Relaxed crystal structures

Cu2InGaO4 (P-3m1), relaxed in r2SCAN+rVV10:
{"group": "P-3m1", "cell": {"a": 3.118, "c": 11.539}, "sites": [["Cu", "2d", "1/3", "2/3", 0.2584], ["In", "1a", 0, 0, 0], ["Ga", "1b", 0, 0, 0.5], ["O", "2d", "1/3", "2/3", 0.0995], ["O", "2d", "1/3", "2/3", 0.4176]]}

GaAl3As4 (P63mc), relaxed in r2SCAN+rVV10:
{"group": "P6_3mc", "cell": {"a": 4.001, "c": 26.158}, "sites": [["Ga", "2a", 0, 0, 0], ["Al", "2b", "1/3", "2/3", 0.1244], ["Al", "2b", "1/3", "2/3", 0.375], ["Al", "2b", "1/3", "2/3", 0.7498], ["As", "2a", 0, 0, 0.0936], ["As", "2b", "1/3", "2/3", 0.2183], ["As", "2b", "1/3", "2/3", 0.4687], ["As", "2b", "1/3", "2/3", 0.8439]]}

GaAl2Si2As3 (P63mc), relaxed in r2SCAN+rVV10:
{"group": "P6_3mc", "cell": {"a": 3.953, "c": 25.995}, "sites": [["Si", "2a", 0, 0, 0], ["As", "2a", 0, 0, 0.092], ["Al", "2b", "1/3", "2/3", 0.1248], ["As", "2b", "1/3", "2/3", 0.2183], ["Al", "2b", "1/3", "2/3", 0.7514], ["As", "2b", "1/3", "2/3", 0.8453], ["Ga", "2b", "1/3", "2/3", 0.379], ["Si", "2b", "1/3", "2/3", 0.472]]}

GaSi4As (P63mc), relaxed in r2SCAN+rVV10:
{"group": "P6_3mc", "cell": {"a": 3.882, "c": 19.153}, "sites": [["Ga", "2a", 0, 0, 0], ["Si", "2a", 0, 0, 0.1261], ["Si", "2b", "1/3", "2/3", 0.1663], ["Si", "2b", "1/3", "2/3", 0.2893], ["Si", "2b", "1/3", "2/3", 0.8289], ["As", "2b", "1/3", "2/3", 0.9521]]}

GaAlSi2As2 (P3m1), relaxed in r2SCAN+rVV10:
{"group": "P3m1", "cell": {"a": 3.943, "c": 19.384}, "sites": [["Si", "1a", 0, 0, 0], ["As", "1a", 0, 0, 0.1232], ["Al", "1b", "1/3", "2/3", 0.1676], ["As", "1b", "1/3", "2/3", 0.2929], ["Al", "1c", "2/3", "1/3", 0.3378], ["As", "1c", "2/3", "1/3", 0.463], ["Ga", "1a", 0, 0, 0.5075], ["As", "1a", 0, 0, 0.6323], ["Ga", "1b", "1/3", "2/3", 0.677], ["Si", "1b", "1/3", "2/3", 0.8018], ["Si", "1c", "2/3", "1/3", 0.8402], ["Si", "1c", "2/3", "1/3", 0.962]]}

GaAlSi2As2 (Pmn21), relaxed in r2SCAN+rVV10:
{"group": "Pmn2_1", "cell": {"a": 3.942, "b": 23.739, "c": 5.573}, "sites": [["Si", "2a", 0, 0.0391, -0.0072], ["Si", "2a", 0, 0.9593, 0.7369], ["Si", "2a", 0, 0.8811, 0], ["Si", "2a", 0, 0.1191, 0.7406], ["Ga", "2a", 0, 0.1994, 0.0023], ["As", "2a", 0, 0.7974, 0.7645], ["Ga", "2a", 0, 0.7132, 0.0201], ["As", "2a", 0, 0.2874, 0.774], ["Al", "2a", 0, 0.3724, 0.0196], ["As", "2a", 0, 0.6281, 0.7731], ["Al", "2a", 0, 0.5429, 0.02], ["As", "2a", 0, 0.4577, 0.774]]}
